Relaxed surfaces of TiZn2In (P4/mmm)

Miller indices refer to the conventional cell with roughly a = 4.1 Å, c = 4.1 Å. A slab's termination, or an adsorbate's site, needn't be the most stable one. Unless it was free, the lattice is the bulk crystal's, which may come from another functional.

A (111) slab (7 In, 7 Ti and 14 Zn atoms), relaxed in r2SCAN:
28
Lattice="5.709 0 0 2.8451 4.9495 0 0 0 28.6917" pbc="T T F"
In 4.175 2.416 6.989
Zn 7.052 2.408 7.317
Zn 5.602 4.914 7.317
Ti 8.397 4.859 7.548
Ti 5.759 3.332 9.604
In 1.419 0.821 9.701
Zn 4.265 0.923 9.695
Zn 2.925 3.238 9.695
Ti 2.842 1.645 12.041
Zn 5.71 1.668 12.012
Zn 4.292 4.119 12.012
In 7.147 4.135 11.99
Ti 0.019 0.011 14.346
Zn 2.873 0.011 14.346
Zn 1.441 2.486 14.346
In 4.296 2.486 14.346
In 1.445 0.836 16.702
Zn 4.3 0.852 16.679
Zn 2.882 3.303 16.679
Ti 5.749 3.327 16.651
Zn 5.666 1.733 18.997
Zn 4.327 4.049 18.997
In 7.172 4.15 18.991
Ti 2.832 1.639 19.087
Ti 0.194 0.112 21.143
Zn 2.99 0.058 21.374
Zn 1.54 2.563 21.374
In 4.417 2.556 21.702

A (110) slab (10 In, 10 Ti and 20 Zn atoms), relaxed in r2SCAN:
40
Lattice="5.7183 0 0 0 8.0605 0 0 0 28.9958" pbc="T T F"
Zn 1.32 6.045 7.592
Zn 4.399 6.045 7.592
In 2.859 0.101 8.487
In 2.859 3.929 8.487
Ti 0 4.152 8.909
Ti 0 7.938 8.909
Zn 1.438 2.015 10.044
Zn 4.28 2.015 10.044
Zn 1.523 6.045 10.29
Zn 4.195 6.045 10.29
Ti 2.859 0.044 11.607
Ti 2.859 3.987 11.607
In 0 0.022 11.664
In 0 4.008 11.664
Zn 1.442 2.015 13.056
Zn 4.277 2.015 13.056
Zn 1.427 6.045 13.079
Zn 4.291 6.045 13.079
Ti 0 0 14.498
In 2.859 0 14.498
Ti 0 4.03 14.498
In 2.859 4.03 14.498
Zn 1.427 2.015 15.917
Zn 4.291 2.015 15.917
Zn 1.442 6.045 15.94
Zn 4.277 6.045 15.94
In 0 4.053 17.332
In 0 8.038 17.332
Ti 2.859 4.074 17.389
Ti 2.859 8.017 17.389
Zn 1.523 2.015 18.706
Zn 4.195 2.015 18.706
Zn 1.438 6.045 18.951
Zn 4.28 6.045 18.951
Ti 0 0.122 20.087
Ti 0 3.908 20.087
In 2.859 4.131 20.509
In 2.859 7.96 20.509
Zn 1.32 2.015 21.404
Zn 4.399 2.015 21.404

A (001) slab (4 In, 4 Ti and 8 Zn atoms), relaxed in r2SCAN with the first 8 atoms held:
16
Lattice="4.0435 0 0 0 4.0435 0 0 0 28.8058" pbc="T T F"
Ti 0 0 11.38
In 2.022 2.022 11.38
Zn 2.022 0 13.395
Zn 0 2.022 13.395
Ti 0 0 15.41
In 2.022 2.022 15.41
Zn 2.022 0 17.426
Zn 0 2.022 17.426
In 2.022 2.022 7.159
Ti 0 0 7.515
Zn 2.022 0 9.35
Zn 0 2.022 9.35
In 2.022 2.022 19.39
Ti 0 0 19.501
Zn 2.022 0 21.324
Zn 0 2.022 21.324

A (221) slab (16 In, 16 Ti and 32 Zn atoms), relaxed in r2SCAN:
64
Lattice="5.7183 0 0 0 17.1051 0 0 0 25.4786" pbc="T T F"
Zn 1.574 1.205 7.578
Zn 4.144 1.205 7.578
In 0 16.032 7.671
In 2.859 7.533 7.757
Ti 0 7.652 8.17
Ti 2.859 16.092 8.184
Zn 1.344 13.675 8.718
Zn 4.374 13.675 8.718
Zn 1.472 5.289 8.771
Zn 4.246 5.289 8.771
In 0 2.988 8.904
In 2.859 11.373 9.009
Ti 2.859 2.83 9.396
Ti 0 11.371 9.525
Zn 1.477 9.051 9.948
Zn 4.241 9.051 9.948
Zn 1.36 0.431 10.086
Zn 4.358 0.431 10.086
Ti 0 15.162 10.654
In 0 6.68 10.786
Ti 2.859 6.669 10.778
In 2.859 15.125 10.762
Zn 1.386 4.258 11.359
Zn 4.332 4.258 11.359
Zn 1.465 12.779 11.406
Zn 4.253 12.779 11.406
Ti 0 1.91 12.009
Ti 2.859 10.447 11.982
In 2.859 1.919 12.055
In 0 10.397 12.115
Zn 1.449 16.604 12.724
Zn 4.269 16.604 12.724
Zn 1.449 8.073 12.754
Zn 4.269 8.073 12.754
In 2.859 5.653 13.424
In 0 14.28 13.363
Ti 0 5.662 13.469
Ti 2.859 14.23 13.497
Zn 1.386 3.313 14.12
Zn 4.332 3.313 14.12
Zn 1.465 11.898 14.073
Zn 4.253 11.898 14.073
In 0 0.892 14.693
Ti 2.859 0.903 14.7
In 2.859 9.552 14.717
Ti 0 9.514 14.825
Zn 1.36 7.14 15.393
Zn 4.358 7.14 15.393
Zn 1.477 15.626 15.53
Zn 4.241 15.626 15.53
Ti 0 13.305 15.954
Ti 2.859 4.741 16.083
In 2.859 13.304 16.47
In 0 4.584 16.574
Zn 1.472 2.283 16.708
Zn 4.246 2.283 16.708
Zn 1.344 11.002 16.76
Zn 4.374 11.002 16.76
Ti 2.859 8.584 17.295
Ti 0 17.025 17.308
In 2.859 0.039 17.721
In 0 8.645 17.808
Zn 1.574 6.366 17.901
Zn 4.144 6.366 17.901
